Relaxed surfaces of CuIn2PSe2 (I-4m2)

Miller indices refer to the conventional cell with roughly a = 4.2 Å, c = 17.6 Å. A slab's termination, or an adsorbate's site, needn't be the most stable one. Unless it was free, the lattice is the bulk crystal's, which may come from another functional.

A (100) slab (4 Cu, 8 In, 4 P and 8 Se atoms), relaxed in r2SCAN with the first 12 atoms held:
24
Lattice="4.148 0 0 0 17.4231 0 0 0 20.562" pbc="T T F"
Se 0 1.265 9.244
In 2.074 2.874 9.244
Se 0 7.446 9.244
Cu 2.074 8.712 9.244
P 0 13.067 9.244
In 2.074 14.549 9.244
Cu 0 0 11.318
P 2.074 4.356 11.318
In 0 5.838 11.318
Se 2.074 9.977 11.318
In 0 11.585 11.318
Se 2.074 16.158 11.318
P 2.074 4.158 7.002
Se 2.074 9.795 6.991
Se 2.074 15.942 7.111
In 0 5.399 7.622
In 0 11.126 7.714
Cu 0 16.818 7.728
In 2.074 2.414 12.848
Cu 2.074 8.106 12.834
In 2.074 14.111 12.94
Se 0 7.23 13.451
Se 0 1.083 13.571
P 0 12.87 13.56

A (100) slab (4 Cu, 8 In, 4 P and 8 Se atoms), relaxed in r2SCAN with the first 12 atoms held:
24
Lattice="4.148 0 0 0 17.4231 0 0 0 20.562" pbc="T T F"
Se 2.074 9.795 5.741
P 2.074 4.158 5.752
Se 2.074 15.942 5.861
In 0 5.399 6.372
In 0 11.126 6.464
Cu 0 16.818 6.478
Se 0 1.265 7.994
In 2.074 2.874 7.994
Se 0 7.446 7.994
Cu 2.074 8.712 7.994
P 0 13.067 7.994
In 2.074 14.549 7.994
Se 2.074 10.012 10.036
Cu 0 0.092 10.131
P 2.074 4.418 10.059
Se 2.074 16.153 10.119
In 0 11.633 10.203
In 0 5.968 10.266
In 2.074 2.475 11.587
Cu 2.074 8.235 11.655
In 2.074 14.145 11.758
Se 0 7.389 12.349
Se 0 1.153 12.355
P 0 12.913 12.422

A (100) slab with H added as an adsorbate (8 Cu, 1 H, 16 In, 8 P and 16 Se atoms), relaxed in r2SCAN with the first 24 atoms held:
49
Lattice="8.296 0 0 0 17.4231 0 0 0 20.562" pbc="T T F"
Se 2.074 9.795 5.741
Se 6.222 9.795 5.741
P 2.074 4.158 5.752
P 6.222 4.158 5.752
Se 2.074 15.942 5.861
Se 6.222 15.942 5.861
In 0 5.399 6.372
In 4.148 5.399 6.372
In 0 11.126 6.464
In 4.148 11.126 6.464
Cu 0 16.818 6.478
Cu 4.148 16.818 6.478
Se 0 1.265 7.994
Se 4.148 1.265 7.994
In 2.074 2.874 7.994
In 6.222 2.874 7.994
Se 0 7.446 7.994
Se 4.148 7.446 7.994
Cu 2.074 8.712 7.994
Cu 6.222 8.712 7.994
P 0 13.067 7.994
P 4.148 13.067 7.994
In 2.074 14.549 7.994
In 6.222 14.549 7.994
Se 2.074 10.043 10.013
Se 6.222 10.045 10.01
Cu 0 0.099 10.126
Cu 4.148 0.099 10.126
P 2.074 4.317 10.096
P 6.222 4.39 10.072
Se 2.074 16.165 10.086
Se 6.222 16.154 10.09
In 0.049 5.875 10.208
In 4.099 5.875 10.208
In 0.001 11.667 10.224
In 4.147 11.667 10.224
Cu 2.074 8.264 11.613
Cu 6.222 8.259 11.597
In 6.222 2.446 11.652
In 2.074 14.184 11.749
In 6.222 14.176 11.757
Se 0.057 1.204 12.266
Se 4.091 1.204 12.266
In 2.074 2.958 12.267
Se 4.15 7.389 12.258
Se 8.294 7.389 12.258
P 0.003 12.943 12.433
P 4.145 12.943 12.433
H 2.074 3.857 13.735

A (100) slab with H added as an adsorbate (8 Cu, 1 H, 16 In, 8 P and 16 Se atoms), relaxed in r2SCAN with the first 24 atoms held:
49
Lattice="8.296 0 0 0 17.4231 0 0 0 20.562" pbc="T T F"
Se 2.074 9.795 5.741
Se 6.222 9.795 5.741
P 2.074 4.158 5.752
P 6.222 4.158 5.752
Se 2.074 15.942 5.861
Se 6.222 15.942 5.861
In 0 5.399 6.372
In 4.148 5.399 6.372
In 0 11.126 6.464
In 4.148 11.126 6.464
Cu 0 16.818 6.478
Cu 4.148 16.818 6.478
Se 0 1.265 7.994
Se 4.148 1.265 7.994
In 2.074 2.874 7.994
In 6.222 2.874 7.994
Se 0 7.446 7.994
Se 4.148 7.446 7.994
Cu 2.074 8.712 7.994
Cu 6.222 8.712 7.994
P 0 13.067 7.994
P 4.148 13.067 7.994
In 2.074 14.549 7.994
In 6.222 14.549 7.994
Se 2.074 10.059 9.987
Se 6.222 10.102 9.97
P 2.074 4.384 10.083
P 6.222 4.397 10.072
Se 2.074 16.087 10.087
Se 6.222 16.092 10.139
Cu 0.018 17.411 10.106
Cu 4.13 17.411 10.106
In 0.002 5.944 10.237
In 4.146 5.944 10.237
In 0.031 11.728 10.264
In 4.117 11.728 10.264
In 2.074 2.4 11.578
In 6.222 2.437 11.589
Cu 2.074 8.306 11.61
Cu 6.222 8.351 11.582
In 6.222 14.071 11.881
Se 4.157 1.102 12.321
Se 8.287 1.102 12.321
Se 4.159 7.44 12.279
Se 8.285 7.44 12.279
In 2.074 14.523 12.286
P 0.061 12.933 12.451
P 4.087 12.933 12.451
H 2.074 15.76 13.507

A (100) slab (8 Cu, 16 In, 8 P and 16 Se atoms), relaxed in r2SCAN with the first 24 atoms held:
48
Lattice="8.296 0 0 0 17.4231 0 0 0 20.562" pbc="T T F"
Se 2.074 9.795 5.741
Se 6.222 9.795 5.741
P 2.074 4.158 5.752
P 6.222 4.158 5.752
Se 2.074 15.942 5.861
Se 6.222 15.942 5.861
In 0 5.399 6.372
In 4.148 5.399 6.372
In 0 11.126 6.464
In 4.148 11.126 6.464
Cu 0 16.818 6.478
Cu 4.148 16.818 6.478
Se 0 1.265 7.994
Se 4.148 1.265 7.994
In 2.074 2.874 7.994
In 6.222 2.874 7.994
Se 0 7.446 7.994
Se 4.148 7.446 7.994
Cu 2.074 8.712 7.994
Cu 6.222 8.712 7.994
P 0 13.067 7.994
P 4.148 13.067 7.994
In 2.074 14.549 7.994
In 6.222 14.549 7.994
Se 2.074 10.014 10.034
Se 6.222 10.013 10.034
Cu 4.153 0.096 10.133
Cu 8.291 0.096 10.133
P 2.074 4.417 10.059
P 6.222 4.415 10.06
Se 2.074 16.156 10.116
Se 6.222 16.152 10.12
In -0.001 11.635 10.204
In 4.149 11.635 10.204
In 0 5.967 10.264
In 4.148 5.967 10.264
In 2.074 2.477 11.591
In 6.222 2.459 11.575
Cu 2.074 8.237 11.653
Cu 6.222 8.234 11.652
In 6.222 14.147 11.764
In 2.074 14.151 11.757
Se 0 7.388 12.347
Se 4.148 7.388 12.347
Se 0.004 1.151 12.358
Se 4.144 1.151 12.358
P 0.002 12.916 12.423
P 4.146 12.916 12.423

A (100) slab with H added as an adsorbate (8 Cu, 1 H, 16 In, 8 P and 16 Se atoms, net moment 1 μB), relaxed in HSE06+D4 with the first 24 atoms held:
49
Lattice="8.296 0 0 0 17.4231 0 0 0 20.562" pbc="T T F"
Se 2.074 9.795 5.741
Se 6.222 9.795 5.741
P 2.074 4.158 5.752
P 6.222 4.158 5.752
Se 2.074 15.942 5.861
Se 6.222 15.942 5.861
In 0 5.399 6.372
In 4.148 5.399 6.372
In 0 11.126 6.464
In 4.148 11.126 6.464
Cu 0 16.818 6.478
Cu 4.148 16.818 6.478
Se 0 1.265 7.994
Se 4.148 1.265 7.994
In 2.074 2.874 7.994
In 6.222 2.874 7.994
Se 0 7.446 7.994
Se 4.148 7.446 7.994
Cu 2.074 8.712 7.994
Cu 6.222 8.712 7.994
P 0 13.067 7.994
P 4.148 13.067 7.994
In 2.074 14.549 7.994
In 6.222 14.549 7.994
P 6.222 4.403 10.049
Se 2.074 10.109 9.965
Se 6.222 10.113 9.963
Cu 0.009 0.081 10.112
Cu 4.139 0.081 10.112
P 2.074 4.338 10.058
Se 2.074 16.135 10.072
Se 6.222 16.131 10.072
In 0.046 5.867 10.155
In 4.102 5.867 10.155
In 0.001 11.692 10.204
In 4.147 11.692 10.204
Cu 2.074 8.311 11.537
Cu 6.222 8.304 11.514
In 6.222 2.458 11.61
In 2.074 14.181 11.719
In 6.222 14.181 11.724
Se 4.15 7.454 12.139
Se 8.294 7.454 12.139
Se 0.053 1.243 12.242
Se 4.095 1.243 12.242
In 2.074 2.974 12.211
P 0.001 12.952 12.395
P 4.147 12.952 12.395
H 2.074 3.909 13.656

A (100) slab (8 Cu, 16 In, 8 P and 16 Se atoms), relaxed in HSE06+D4 with the first 24 atoms held:
48
Lattice="8.296 0 0 0 17.4231 0 0 0 20.562" pbc="T T F"
Se 2.074 9.795 5.741
Se 6.222 9.795 5.741
P 2.074 4.158 5.752
P 6.222 4.158 5.752
Se 2.074 15.942 5.861
Se 6.222 15.942 5.861
In 0 5.399 6.372
In 4.148 5.399 6.372
In 0 11.126 6.464
In 4.148 11.126 6.464
Cu 0 16.818 6.478
Cu 4.148 16.818 6.478
Se 0 1.265 7.994
Se 4.148 1.265 7.994
In 2.074 2.874 7.994
In 6.222 2.874 7.994
Se 0 7.446 7.994
Se 4.148 7.446 7.994
Cu 2.074 8.712 7.994
Cu 6.222 8.712 7.994
P 0 13.067 7.994
P 4.148 13.067 7.994
In 2.074 14.549 7.994
In 6.222 14.549 7.994
P 2.074 4.433 10.015
P 6.222 4.433 10.015
Se 2.074 10.063 10
Se 6.222 10.063 10
Cu 0 0.052 10.105
Cu 4.148 0.052 10.105
Se 2.074 16.122 10.103
Se 6.222 16.122 10.103
In 0 5.968 10.221
In 4.148 5.968 10.221
In 0 11.638 10.171
In 4.148 11.638 10.171
In 2.074 2.508 11.54
In 6.222 2.508 11.54
Cu 2.074 8.25 11.601
Cu 6.222 8.25 11.601
In 2.074 14.128 11.716
In 6.222 14.128 11.716
Se 0 1.206 12.313
Se 4.148 1.206 12.313
Se 0 7.358 12.294
Se 4.148 7.358 12.294
P 0 12.909 12.372
P 4.148 12.909 12.372

A (100) slab with H added as an adsorbate (8 Cu, 1 H, 16 In, 8 P and 16 Se atoms, net moment 1 μB), relaxed in HSE06+D4 with the first 24 atoms held:
49
Lattice="8.296 0 0 0 17.4231 0 0 0 20.562" pbc="T T F"
Se 2.074 9.795 5.741
Se 6.222 9.795 5.741
P 2.074 4.158 5.752
P 6.222 4.158 5.752
Se 2.074 15.942 5.861
Se 6.222 15.942 5.861
In 0 5.399 6.372
In 4.148 5.399 6.372
In 0 11.126 6.464
In 4.148 11.126 6.464
Cu 0 16.818 6.478
Cu 4.148 16.818 6.478
Se 0 1.265 7.994
Se 4.148 1.265 7.994
In 2.074 2.874 7.994
In 6.222 2.874 7.994
Se 0 7.446 7.994
Se 4.148 7.446 7.994
Cu 2.074 8.712 7.994
Cu 6.222 8.712 7.994
P 0 13.067 7.994
P 4.148 13.067 7.994
In 2.074 14.549 7.994
In 6.222 14.549 7.994
P 6.222 4.389 10.04
Se 2.074 10.094 9.982
Se 6.222 10.098 9.978
Cu 0.006 0.079 10.115
Cu 4.142 0.079 10.115
P 2.074 4.326 10.056
Se 2.074 16.138 10.06
Se 6.222 16.135 10.061
In 0.046 5.87 10.165
In 4.102 5.87 10.165
In 0.001 11.669 10.195
In 4.147 11.669 10.195
Cu 6.222 8.263 11.537
In 6.222 2.453 11.612
Cu 2.074 8.267 11.558
In 2.074 14.177 11.708
In 6.222 14.174 11.71
Se 0.054 1.235 12.235
Se 4.094 1.235 12.235
In 2.074 2.971 12.215
Se 4.151 7.331 12.222
Se 8.293 7.331 12.222
P 0.001 12.953 12.379
P 4.147 12.953 12.379
H 2.074 3.87 13.676
